Relaxed structures from a DFT study of these cases:
- HfCl4 adsorbed on a full inhibitor layer of ethanol (bound by EtOH + OH* → C2H5O* + H2O; 4.7 per nm²) on amorphous Ta2O5 with 4.7 OH per nm²
- the reaction [C2H5O]* + HfCl4 → Cl* + [C2H5O]HfCl3 at a full inhibitor layer of ethanol (bound by EtOH + OH* → C2H5O* + H2O; 4.7 per nm²) on amorphous Ta2O5 with 4.7 OH per nm²
- HfCl4 adsorbed on a full inhibitor layer of ethanol (bound by EtOH + OH* → C2H5O* + H2O; 4.7 per nm²), less one molecule per cell, on amorphous Ta2O5 with 4.7 OH per nm²
- the reaction O-H* + HfCl4 → O-HfCl3* + HCl at a full inhibitor layer of ethanol (bound by EtOH + OH* → C2H5O* + H2O; 4.7 per nm²), less one molecule per cell, on amorphous Ta2O5 with 4.7 OH per nm²
- the reaction [C2H5O]* + HfCl4 → Cl* + [C2H5O]HfCl3 at a full inhibitor layer of ethanol (bound by EtOH + OH* → C2H5O* + H2O; 4.7 per nm²), less one molecule per cell, on amorphous Ta2O5 with 4.7 OH per nm²

They can include metastable forms and reference structures, such as a clean host or a free molecule. Learned potentials proposed many of the starting structures, and made any amorphous part.

A slab (C10H32O66Ta24), relaxed in r2SCAN+rVV10 with the first 49 atoms held:
132
Lattice="11.1278 0 0 -0.443 11.4116 0 0 0 27.5" pbc="T T F"
H 3.724 9.519 6
H 2.882 7.387 6.176
O 2.842 9.295 6.318
O 2.924 6.495 6.567
H 0.595 9.244 6.573
H 1.854 0.684 7.546
O 0.745 9.534 7.479
H 6.773 5.905 7.679
O 9.882 7.999 7.74
O 7.698 6.181 7.752
O 4.599 10.291 7.785
O 2.536 0.328 8.125
O 4.84 5.154 8.054
Ta 2.679 9.712 8.248
Ta 3.183 6.081 8.387
O 7.596 0.341 8.471
O 9.711 10.951 8.577
H 5.228 4.593 8.747
O 1.61 5.16 8.701
O 10.525 2.332 8.774
O 10.202 5.142 8.752
Ta 9.133 6.652 8.841
O 3.209 7.957 8.753
Ta 5.841 0.005 9.033
O 1.934 2.64 8.963
Ta 10.502 9.309 9.037
O 4.866 1.625 9.154
Ta 9.224 1.087 9.33
Ta 0.371 3.85 9.551
O 7.918 2.576 9.663
O 1.227 9.525 9.707
Ta 3.028 1.444 9.814
O 8.508 8.423 9.819
O 3.427 10.754 9.916
O -0.254 7.551 10.129
O 3.652 5.793 10.381
O 8.093 5.995 10.474
O 5.946 4.169 10.618
O 5.814 10.594 10.649
Ta 7.89 4.029 10.814
O 9.86 3.814 10.904
O 9.649 0.663 11.041
O 5.704 8.032 10.97
O 10.435 9.963 11.014
O 1.763 1.004 11.234
O 3.557 2.826 11.165
O 1.224 3.877 11.188
Ta 7.494 7.897 11.373
O 2.809 8.551 11.393
Ta 4.32 4.611 11.555
Ta 0.817 8.401 11.558
Ta 4.372 9.524 11.609
Ta -0.198 11.394 12.209
O 1.245 6.752 12.429
O 7.725 9.405 12.454
O 3.777 11.22 12.5
O -0.052 2.019 12.555
O 8.003 3.504 12.584
Ta 1.94 2.728 12.709
O 10.227 8.098 12.74
O 1.003 9.979 12.718
O 2.907 4.624 12.937
O 5.37 5.506 12.904
Ta 10.04 3.587 12.964
O 9.935 5.436 12.992
O 7.688 6.839 13.018
O 4.818 9.02 13.36
O 3.557 2.321 13.678
O 9.715 11.101 13.69
O 1.629 0.881 13.772
O 0.756 3.926 13.799
Ta 3.482 0.397 14.071
Ta 1.747 5.829 14.082
Ta 9.655 7.007 14.087
Ta 8.209 10.154 14.164
O 6.657 11.243 14.201
Ta 6.477 5.962 14.34
O 2.955 7.262 14.353
O 9.403 3.181 14.753
O 0.14 6.621 14.967
O 8.671 8.492 14.97
O 2.917 10.11 14.982
O 8.329 5.697 15.172
Ta 4.039 8.568 15.16
O 6.288 4.317 15.305
O 5.606 7.223 15.295
O 4.82 0.858 15.45
O 2.397 5.007 15.658
H 3.856 3.611 15.916
Ta 8.046 3.791 15.886
Ta 6.533 0.352 16
H 1.603 2.499 16.098
O 8.082 10.871 16.105
H 11.065 0.294 16.241
O 7.348 2.054 16.212
O 5.466 9.763 16.173
C 3.037 4.069 16.481
H 0.838 8.966 16.551
O 3.396 8.123 16.886
C 2.059 3.007 16.95
H 5.562 9.471 17.087
H 9.415 9.67 17.095
C 10.504 0.324 17.178
C 8.983 10.671 17.194
H 10.063 1.318 17.278
H 3.473 4.6 17.338
H 10.651 5.945 17.367
H 1.868 6.867 17.375
H 1.255 3.451 17.543
H 2.578 2.265 17.563
O 8.614 4.183 17.607
C 1.234 8.926 17.568
H 9.156 6.838 17.683
C 2.279 7.834 17.69
H 1.67 9.898 17.804
O 6.439 0.169 17.926
H 0.073 0.167 18.004
C 9.898 6.17 18.125
H 8.402 10.704 18.121
H 5.529 2.678 18.275
H 0.408 8.735 18.257
C 9.251 4.907 18.645
H 7.719 1.57 18.73
H 2.619 7.738 18.728
C 6.775 1.062 18.97
H 10.385 6.691 18.953
H 9.995 4.243 19.095
C 5.676 2.085 19.181
H 4.735 1.589 19.425
H 8.494 5.131 19.402
H 6.932 0.475 19.883
H 5.935 2.762 19.999

A slab (C10Cl4H32HfO66Ta24), relaxed in r2SCAN+rVV10 with the first 49 atoms held:
137
Lattice="11.1278 0 0 -0.443 11.4116 0 0 0 27.5" pbc="T T F"
H 3.724 9.519 6
H 2.882 7.387 6.176
O 2.842 9.295 6.318
O 2.924 6.495 6.567
H 0.595 9.244 6.573
H 1.854 0.684 7.546
O 0.745 9.534 7.479
H 6.773 5.905 7.679
O 9.882 7.999 7.74
O 7.698 6.181 7.752
O 4.599 10.291 7.785
O 2.536 0.328 8.125
O 4.84 5.154 8.054
Ta 2.679 9.712 8.248
Ta 3.183 6.081 8.387
O 7.596 0.341 8.471
O 9.711 10.951 8.577
H 5.228 4.593 8.747
O 1.61 5.16 8.701
O 10.525 2.332 8.774
O 10.202 5.142 8.752
Ta 9.133 6.652 8.841
O 3.209 7.957 8.753
Ta 5.841 0.005 9.033
O 1.934 2.64 8.963
Ta 10.502 9.309 9.037
O 4.866 1.625 9.154
Ta 9.224 1.087 9.33
Ta 0.371 3.85 9.551
O 7.918 2.576 9.663
O 1.227 9.525 9.707
Ta 3.028 1.444 9.814
O 8.508 8.423 9.819
O 3.427 10.754 9.916
O -0.254 7.551 10.129
O 3.652 5.793 10.381
O 8.093 5.995 10.474
O 5.946 4.169 10.618
O 5.814 10.594 10.649
Ta 7.89 4.029 10.814
O 9.86 3.814 10.904
O 9.649 0.663 11.041
O 5.704 8.032 10.97
O 10.435 9.963 11.014
O 1.763 1.004 11.234
O 3.557 2.826 11.165
O 1.224 3.877 11.188
Ta 7.494 7.897 11.373
O 2.809 8.551 11.393
Ta 4.318 4.607 11.554
Ta 0.81 8.397 11.579
Ta 4.362 9.532 11.589
Ta -0.193 11.4 12.197
O -0.062 2.025 12.548
O 1.292 6.803 12.512
O 7.747 9.402 12.452
O 3.784 11.228 12.486
O 7.994 3.498 12.582
Ta 1.928 2.752 12.714
O 1.008 9.989 12.712
O 10.23 8.102 12.782
O 2.898 4.654 12.936
O 9.932 5.432 12.934
O 5.371 5.489 12.903
Ta 10.026 3.569 12.983
O 7.676 6.832 13.013
O 4.808 9.024 13.356
O 3.559 2.352 13.669
O 9.725 11.113 13.688
O 1.63 0.904 13.759
O 0.742 3.939 13.796
Ta 3.487 0.431 14.05
Ta 9.659 6.932 14.074
Ta 1.782 5.824 14.156
Ta 8.232 10.152 14.159
O 6.65 11.178 14.182
Ta 6.47 5.944 14.345
O 2.891 7.313 14.609
O 9.385 3.168 14.754
O 0.112 6.516 14.984
O 8.651 8.46 14.987
O 2.917 10.149 14.954
O 8.32 5.669 15.147
O 5.588 7.236 15.245
Ta 4.093 8.661 15.154
O 6.265 4.302 15.318
O 4.847 0.858 15.411
O 2.433 4.911 15.657
Ta 8.004 3.739 15.906
Ta 6.52 0.266 15.983
H 1.722 2.374 15.981
H 3.939 3.584 15.977
H 10.925 0.677 16.098
H 0.973 8.797 16.115
O 8.096 10.86 16.09
O 7.336 1.981 16.202
H 8.076 8.189 16.319
O 5.426 9.754 16.265
C 3.067 3.979 16.507
C 2.115 2.859 16.876
C 10.434 0.62 17.072
H 2.184 6.853 17.14
O 3.528 8.414 17.071
H 9.645 9.906 17.054
H 9.891 1.55 17.242
C 1.115 8.738 17.196
C 9.075 10.832 17.154
H 1.264 3.234 17.448
H 3.418 4.514 17.397
H 2.635 2.112 17.481
O 8.58 4.133 17.598
C 2.287 7.855 17.562
Cl 7.64 7.887 17.587
H 0.21 8.316 17.641
H 1.258 9.744 17.589
H 10.116 6.289 17.731
H 0.077 0.532 17.842
H 5.409 2.632 17.827
O 6.332 0.054 17.954
H 8.533 10.788 18.101
H -0.06 4.909 18.304
Hf 5.172 9.287 18.344
C 10.246 5.583 18.551
H 2.384 7.764 18.643
H 7.498 1.549 18.767
C 5.423 2.164 18.814
C 8.967 4.82 18.792
C 6.507 1.118 18.931
H 4.447 1.722 19.011
H 8.146 5.482 19.071
Cl 4.946 7.04 19.213
H 10.512 6.143 19.449
Cl 3.366 10.382 19.408
H 5.599 2.947 19.555
H 9.088 4.058 19.565
H 6.494 0.642 19.91
Cl 6.696 9.629 20.184

A slab (C10Cl3H31HfO66Ta24), relaxed in r2SCAN+rVV10 with the first 49 atoms held:
135
Lattice="11.1278 0 0 -0.443 11.4116 0 0 0 27.5" pbc="T T F"
H 3.724 9.519 6
H 2.882 7.387 6.176
O 2.842 9.295 6.318
O 2.924 6.495 6.567
H 0.595 9.244 6.573
H 1.854 0.684 7.546
O 0.745 9.534 7.479
H 6.773 5.905 7.679
O 9.882 7.999 7.74
O 7.698 6.181 7.752
O 4.599 10.291 7.785
O 2.536 0.328 8.125
O 4.84 5.154 8.054
Ta 2.679 9.712 8.248
Ta 3.183 6.081 8.387
O 7.596 0.341 8.471
O 9.711 10.951 8.577
H 5.228 4.593 8.747
O 1.61 5.16 8.701
O 10.525 2.332 8.774
O 10.202 5.142 8.752
Ta 9.133 6.652 8.841
O 3.209 7.957 8.753
Ta 5.841 0.005 9.033
O 1.934 2.64 8.963
Ta 10.502 9.309 9.037
O 4.866 1.625 9.154
Ta 9.224 1.087 9.33
Ta 0.371 3.85 9.551
O 7.918 2.576 9.663
O 1.227 9.525 9.707
Ta 3.028 1.444 9.814
O 8.508 8.423 9.819
O 3.427 10.754 9.916
O -0.254 7.551 10.129
O 3.652 5.793 10.381
O 8.093 5.995 10.474
O 5.946 4.169 10.618
O 5.814 10.594 10.649
Ta 7.89 4.029 10.814
O 9.86 3.814 10.904
O 9.649 0.663 11.041
O 5.704 8.032 10.97
O 10.435 9.963 11.014
O 1.763 1.004 11.234
O 3.557 2.826 11.165
O 1.224 3.877 11.188
Ta 7.494 7.897 11.373
O 2.809 8.551 11.393
Ta 4.316 4.606 11.554
Ta 0.805 8.395 11.58
Ta 4.36 9.533 11.572
Ta -0.196 11.4 12.198
O 1.303 6.796 12.509
O 7.735 9.398 12.455
O 3.784 11.22 12.487
O -0.058 2.026 12.56
O 7.987 3.491 12.581
Ta 1.924 2.753 12.714
O 1.009 9.984 12.708
O 10.241 8.074 12.768
O 2.896 4.648 12.939
O 5.376 5.484 12.896
Ta 10.009 3.571 12.996
O 9.92 5.42 12.98
O 7.681 6.829 13.017
O 4.813 9.025 13.343
O 3.564 2.345 13.67
O 9.731 11.084 13.678
O 1.636 0.896 13.763
O 0.742 3.936 13.808
Ta 3.492 0.432 14.048
Ta 9.642 6.966 14.106
Ta 1.762 5.822 14.151
Ta 8.239 10.13 14.176
O 6.651 11.195 14.188
Ta 6.475 5.933 14.34
O 2.878 7.321 14.617
O 9.36 3.151 14.767
O 0.114 6.54 14.989
O 8.679 8.475 14.98
O 2.925 10.151 14.973
Ta 4.095 8.654 15.108
O 8.312 5.661 15.165
O 5.573 7.217 15.221
O 6.264 4.276 15.298
O 4.857 0.852 15.421
O 2.433 4.93 15.66
H 0.136 0.096 15.916
H 3.914 3.564 15.944
Ta 7.992 3.746 15.925
Ta 6.542 0.28 15.969
H 1.682 2.408 16.051
O 8.129 10.91 16.075
O 5.517 9.705 16.179
O 7.321 1.986 16.303
H 1.022 8.89 16.406
C 3.075 3.996 16.498
H 10.366 1.427 16.649
C 10.716 0.405 16.807
C 2.099 2.917 16.922
H 2.293 6.859 17.122
O 3.613 8.443 17.094
C 9.122 10.89 17.123
H 9.456 9.855 17.239
H 3.479 4.533 17.365
H 2.605 2.18 17.549
H 1.266 3.342 17.489
C 1.239 8.723 17.463
O 8.59 4.187 17.605
H 8.897 6.898 17.599
C 2.432 7.811 17.638
H 0.282 0.407 17.651
H 10.47 6.071 17.719
H 0.362 8.27 17.927
H 1.427 9.686 17.941
O 5.828 11.335 17.944
H 8.622 11.176 18.047
H 5.232 2.426 18.104
Hf 5.363 9.151 18.179
C 9.547 6.312 18.251
Cl 5.663 6.741 18.364
C 8.851 5.056 18.713
H 2.627 7.613 18.692
H 7.401 1.401 18.842
C 6.45 0.889 19.012
C 5.298 1.865 19.039
H 9.783 6.927 19.122
H 4.359 1.336 19.205
H 7.895 5.289 19.185
H 9.47 4.486 19.41
Cl 7.41 9.232 19.445
H 6.522 0.323 19.94
H 5.44 2.579 19.853
Cl 3.861 9.801 19.885

A slab (C10H32O66Ta24), relaxed in r2SCAN+rVV10 with the first 49 atoms held:
132
Lattice="11.1278 0 0 -0.443 11.4116 0 0 0 27.5" pbc="T T F"
H 3.724 9.519 6
H 2.882 7.387 6.176
O 2.842 9.295 6.318
O 2.924 6.495 6.567
H 0.595 9.244 6.573
H 1.854 0.684 7.546
O 0.745 9.534 7.479
H 6.773 5.905 7.679
O 9.882 7.999 7.74
O 7.698 6.181 7.752
O 4.599 10.291 7.785
O 2.536 0.328 8.125
O 4.84 5.154 8.054
Ta 2.679 9.712 8.248
Ta 3.183 6.081 8.387
O 7.596 0.341 8.471
O 9.711 10.951 8.577
H 5.228 4.593 8.747
O 1.61 5.16 8.701
O 10.525 2.332 8.774
O 10.202 5.142 8.752
Ta 9.133 6.652 8.841
O 3.209 7.957 8.753
Ta 5.841 0.005 9.033
O 1.934 2.64 8.963
Ta 10.502 9.309 9.037
O 4.866 1.625 9.154
Ta 9.224 1.087 9.33
Ta 0.371 3.85 9.551
O 7.918 2.576 9.663
O 1.227 9.525 9.707
Ta 3.028 1.444 9.814
O 8.508 8.423 9.819
O 3.427 10.754 9.916
O -0.254 7.551 10.129
O 3.652 5.793 10.381
O 8.093 5.995 10.474
O 5.946 4.169 10.618
O 5.814 10.594 10.649
Ta 7.89 4.029 10.814
O 9.86 3.814 10.904
O 9.649 0.663 11.041
O 5.704 8.032 10.97
O 10.435 9.963 11.014
O 1.763 1.004 11.234
O 3.557 2.826 11.165
O 1.224 3.877 11.188
Ta 7.494 7.897 11.373
O 2.809 8.551 11.393
Ta 4.32 4.612 11.556
Ta 0.813 8.399 11.561
Ta 4.374 9.513 11.606
Ta -0.192 11.393 12.206
O 1.243 6.755 12.44
O 7.704 9.414 12.457
O 3.789 11.215 12.509
O -0.043 2.019 12.563
O 8.004 3.508 12.583
Ta 1.945 2.73 12.707
O 10.217 8.099 12.735
O 1.005 9.975 12.72
O 2.907 4.626 12.94
O 5.369 5.507 12.902
Ta 10.042 3.595 12.961
O 9.93 5.44 13.003
O 7.681 6.841 13.018
O 4.807 8.989 13.348
O 3.578 2.329 13.684
O 9.731 11.095 13.69
O 1.658 0.882 13.767
O 0.76 3.931 13.794
Ta 3.516 0.418 14.074
Ta 1.742 5.831 14.094
Ta 9.64 7.024 14.095
Ta 8.197 10.193 14.145
O 7.215 0.009 14.201
Ta 6.475 5.949 14.341
O 2.957 7.251 14.38
O 9.404 3.183 14.747
O 0.129 6.626 14.971
O 8.642 8.508 14.965
O 2.937 10.139 15.04
O 8.33 5.71 15.173
Ta 4.027 8.59 15.16
O 6.306 4.291 15.291
O 5.6 7.193 15.313
O 4.891 0.844 15.437
O 2.375 4.984 15.672
H 1.382 2.477 15.905
H 3.703 3.462 15.938
Ta 8.063 3.793 15.895
O 5.626 9.716 15.937
Ta 6.596 0.385 16.048
O 8.084 10.844 16.144
H -0.36 10.308 16.179
O 7.416 2.076 16.357
H 6.238 9.121 16.385
C 2.875 3.943 16.47
H 10.857 0.503 16.828
C 1.792 2.933 16.808
O 3.546 8.14 16.927
C 10.336 10.844 17.028
H 0.969 3.413 17.345
H 10.141 5.8 17.35
C 8.893 10.452 17.258
H 2.205 2.142 17.439
H 3.283 4.374 17.393
H 1.42 6.599 17.4
H 8.802 9.367 17.381
O 8.703 4.338 17.566
H 7.941 6.94 17.578
O 6.274 0.089 17.893
H 3.866 6.354 17.85
H -0.195 10.611 17.913
H 3.267 10.703 17.854
C 3.35 7.305 18.032
C 9.413 5.459 18.093
H 8.485 10.943 18.146
C 1.87 7.075 18.272
C 8.456 6.568 18.466
H 1.365 8.027 18.451
H 5.393 9.598 18.526
C 5.197 10.641 18.808
C 3.704 10.9 18.834
H 9.009 7.396 18.916
H 3.813 7.772 18.911
H 9.961 5.1 18.969
H 3.949 0.525 19.111
H 1.723 6.432 19.143
H 7.716 6.212 19.184
H 3.22 10.247 19.565
H 5.64 10.811 19.796

A slab (C10Cl4H32HfO66Ta24), relaxed in r2SCAN+rVV10 with the first 49 atoms held:
137
Lattice="11.1278 0 0 -0.443 11.4116 0 0 0 27.5" pbc="T T F"
H 3.724 9.519 6
H 2.882 7.387 6.176
O 2.842 9.295 6.318
O 2.924 6.495 6.567
H 0.595 9.244 6.573
H 1.854 0.684 7.546
O 0.745 9.534 7.479
H 6.773 5.905 7.679
O 9.882 7.999 7.74
O 7.698 6.181 7.752
O 4.599 10.291 7.785
O 2.536 0.328 8.125
O 4.84 5.154 8.054
Ta 2.679 9.712 8.248
Ta 3.183 6.081 8.387
O 7.596 0.341 8.471
O 9.711 10.951 8.577
H 5.228 4.593 8.747
O 1.61 5.16 8.701
O 10.525 2.332 8.774
O 10.202 5.142 8.752
Ta 9.133 6.652 8.841
O 3.209 7.957 8.753
Ta 5.841 0.005 9.033
O 1.934 2.64 8.963
Ta 10.502 9.309 9.037
O 4.866 1.625 9.154
Ta 9.224 1.087 9.33
Ta 0.371 3.85 9.551
O 7.918 2.576 9.663
O 1.227 9.525 9.707
Ta 3.028 1.444 9.814
O 8.508 8.423 9.819
O 3.427 10.754 9.916
O -0.254 7.551 10.129
O 3.652 5.793 10.381
O 8.093 5.995 10.474
O 5.946 4.169 10.618
O 5.814 10.594 10.649
Ta 7.89 4.029 10.814
O 9.86 3.814 10.904
O 9.649 0.663 11.041
O 5.704 8.032 10.97
O 10.435 9.963 11.014
O 1.763 1.004 11.234
O 3.557 2.826 11.165
O 1.224 3.877 11.188
Ta 7.494 7.897 11.373
O 2.809 8.551 11.393
Ta 4.319 4.609 11.555
Ta 0.815 8.384 11.556
Ta 4.371 9.521 11.613
Ta -0.166 11.387 12.189
O 1.227 6.743 12.413
O 7.689 9.426 12.455
O 3.778 11.235 12.512
O -0.054 2.012 12.583
O 7.974 3.461 12.556
Ta 1.927 2.746 12.718
O 10.18 8.076 12.697
O 0.997 9.955 12.728
O 2.893 4.63 12.932
O 5.354 5.504 12.918
Ta 9.982 3.544 12.995
O 7.668 6.838 13.026
O 9.866 5.395 13.073
O 4.814 9.029 13.359
O 1.67 0.87 13.748
O 3.57 2.349 13.7
O 9.767 11.088 13.691
O 0.722 3.939 13.788
Ta 3.523 0.439 14.084
Ta 1.745 5.841 14.093
Ta 9.656 7.022 14.092
Ta 8.245 10.187 14.124
O 7.26 0.063 14.205
Ta 6.472 5.955 14.345
O 2.956 7.287 14.342
O 9.224 3.11 14.729
O 0.156 6.685 14.941
O 8.664 8.522 14.943
O 2.983 10.17 15.048
O 6.406 4.277 15.245
Ta 4.03 8.579 15.182
O 8.313 5.782 15.25
O 5.617 7.239 15.312
O 4.963 0.861 15.439
O 2.375 4.987 15.635
H 1.419 2.584 15.739
H 3.842 3.603 15.897
Ta 6.66 0.398 15.99
Ta 8.155 3.937 16.034
H -0.243 10.966 16.018
O 5.578 9.81 16.09
O 8.12 10.817 16.11
C 2.948 3.958 16.419
H 6.245 9.209 16.445
O 7.408 2.122 16.556
C 1.965 2.822 16.651
H 10.576 0.943 16.831
O 3.414 8.096 16.88
C 10.356 11.29 16.917
H 2.505 1.933 16.983
H 0.816 8.635 16.969
H 9.263 9.427 17.112
C 9.085 10.506 17.143
Cl 10.055 4.513 17.299
H 1.231 3.075 17.415
H 3.266 4.394 17.37
H 2.166 6.586 17.443
H 5.248 5.974 17.653
C 2.483 7.569 17.804
H -0.11 11.158 17.775
O 7.23 4.169 17.934
H 7.739 6.167 17.939
C 1.296 8.497 17.94
O 6.639 0.259 18.036
H 8.639 10.777 18.098
H 1.605 9.472 18.319
H 4.077 10.02 18.356
H 6.574 9.71 18.54
Cl 4.531 2.286 18.638
C 7.146 5.486 18.556
C 5.706 5.926 18.643
H 0.568 8.067 18.631
Hf 6.918 2.312 18.766
H 2.995 7.437 18.763
C 6.061 10.577 18.968
H 5.666 6.926 19.083
H 5.13 5.248 19.274
C 4.616 10.261 19.272
Cl 9.127 1.605 19.362
H 7.617 5.415 19.537
H 4.124 11.097 19.765
H 4.575 9.393 19.935
H 6.614 10.855 19.872
Cl 6.694 3.137 20.979

A slab (C8ClH27O65Ta24), relaxed in r2SCAN+rVV10 with the first 49 atoms held:
125
Lattice="11.1278 0 0 -0.443 11.4116 0 0 0 27.5" pbc="T T F"
H 3.724 9.519 6
H 2.882 7.387 6.176
O 2.842 9.295 6.318
O 2.924 6.495 6.567
H 0.595 9.244 6.573
H 1.854 0.684 7.546
O 0.745 9.534 7.479
H 6.773 5.905 7.679
O 9.882 7.999 7.74
O 7.698 6.181 7.752
O 4.599 10.291 7.785
O 2.536 0.328 8.125
O 4.84 5.154 8.054
Ta 2.679 9.712 8.248
Ta 3.183 6.081 8.387
O 7.596 0.341 8.471
O 9.711 10.951 8.577
H 5.228 4.593 8.747
O 1.61 5.16 8.701
O 10.525 2.332 8.774
O 10.202 5.142 8.752
Ta 9.133 6.652 8.841
O 3.209 7.957 8.753
Ta 5.841 0.005 9.033
O 1.934 2.64 8.963
Ta 10.502 9.309 9.037
O 4.866 1.625 9.154
Ta 9.224 1.087 9.33
Ta 0.371 3.85 9.551
O 7.918 2.576 9.663
O 1.227 9.525 9.707
Ta 3.028 1.444 9.814
O 8.508 8.423 9.819
O 3.427 10.754 9.916
O -0.254 7.551 10.129
O 3.652 5.793 10.381
O 8.093 5.995 10.474
O 5.946 4.169 10.618
O 5.814 10.594 10.649
Ta 7.89 4.029 10.814
O 9.86 3.814 10.904
O 9.649 0.663 11.041
O 5.704 8.032 10.97
O 10.435 9.963 11.014
O 1.763 1.004 11.234
O 3.557 2.826 11.165
O 1.224 3.877 11.188
Ta 7.494 7.897 11.373
O 2.809 8.551 11.393
Ta 4.318 4.61 11.555
Ta 0.818 8.397 11.56
Ta 4.372 9.519 11.611
Ta -0.19 11.391 12.207
O 1.242 6.752 12.43
O 7.717 9.412 12.452
O 3.789 11.23 12.501
O -0.045 2.017 12.566
O 8.01 3.499 12.58
Ta 1.945 2.728 12.712
O 10.221 8.1 12.744
O 1.004 9.974 12.722
O 2.904 4.627 12.93
O 5.369 5.5 12.911
Ta 10.048 3.598 12.95
O 9.918 5.443 13.007
O 7.678 6.843 13.024
O 4.796 9.003 13.35
O 3.575 2.339 13.69
O 9.729 11.105 13.695
O 1.661 0.884 13.767
O 0.754 3.932 13.792
Ta 3.521 0.42 14.074
Ta 1.754 5.835 14.09
Ta 9.653 7.024 14.104
Ta 8.203 10.183 14.147
O 6.728 11.347 14.206
Ta 6.477 5.961 14.338
O 2.962 7.262 14.357
O 9.395 3.202 14.753
O 0.142 6.626 14.965
O 8.646 8.506 14.967
O 2.945 10.143 15.018
O 8.326 5.714 15.19
Ta 4.027 8.584 15.182
O 6.328 4.277 15.271
O 5.597 7.201 15.312
O 4.887 0.846 15.447
O 2.409 4.985 15.643
H 3.854 3.579 15.92
Ta 8.068 3.812 15.89
H 1.6 2.461 16.01
O 5.575 9.708 16.032
Ta 6.591 0.381 16.051
O 8.071 10.842 16.141
H 0.006 0.072 16.229
O 7.423 2.086 16.278
H 6.239 9.126 16.419
C 3.019 4.026 16.468
H 0.767 8.664 16.525
C 2.023 2.959 16.885
O 3.362 8.14 16.889
C 10.568 0.203 17.154
H 10.198 1.23 17.188
H 9.332 9.599 17.18
C 8.976 10.632 17.234
H 3.428 4.538 17.349
H 2.029 6.67 17.356
H 2.519 2.21 17.508
H 1.198 3.396 17.453
C 1.092 8.599 17.565
C 2.292 7.681 17.684
O 6.319 0.15 17.906
H 1.329 9.603 17.917
H 3.333 10.816 17.949
H 0.117 0.054 17.997
Cl 8.791 4.349 18.008
H 0.266 8.203 18.16
H 8.411 10.762 18.161
H 5.446 9.682 18.611
H 2.639 7.627 18.723
C 5.268 10.732 18.871
C 3.78 11.007 18.926
H 4.037 0.634 19.203
H 3.3 10.356 19.66
H 5.744 10.929 19.837

A molecule (C2Cl3H5HfO), relaxed in r2SCAN+rVV10:
12
C2Cl3H5HfO
C -0.676 1.688 -0.385
C 0.575 1.093 0.219
O 0.493 -0.319 0.242
H -0.603 2.777 -0.398
H -1.554 1.408 0.198
H -0.811 1.34 -1.41
H 1.462 1.368 -0.358
H 0.719 1.436 1.247
Hf 0.193 -2.155 0.182
Cl -0.117 -2.773 -2.037
Cl 2.041 -3.239 1.086
Cl -1.721 -2.623 1.414
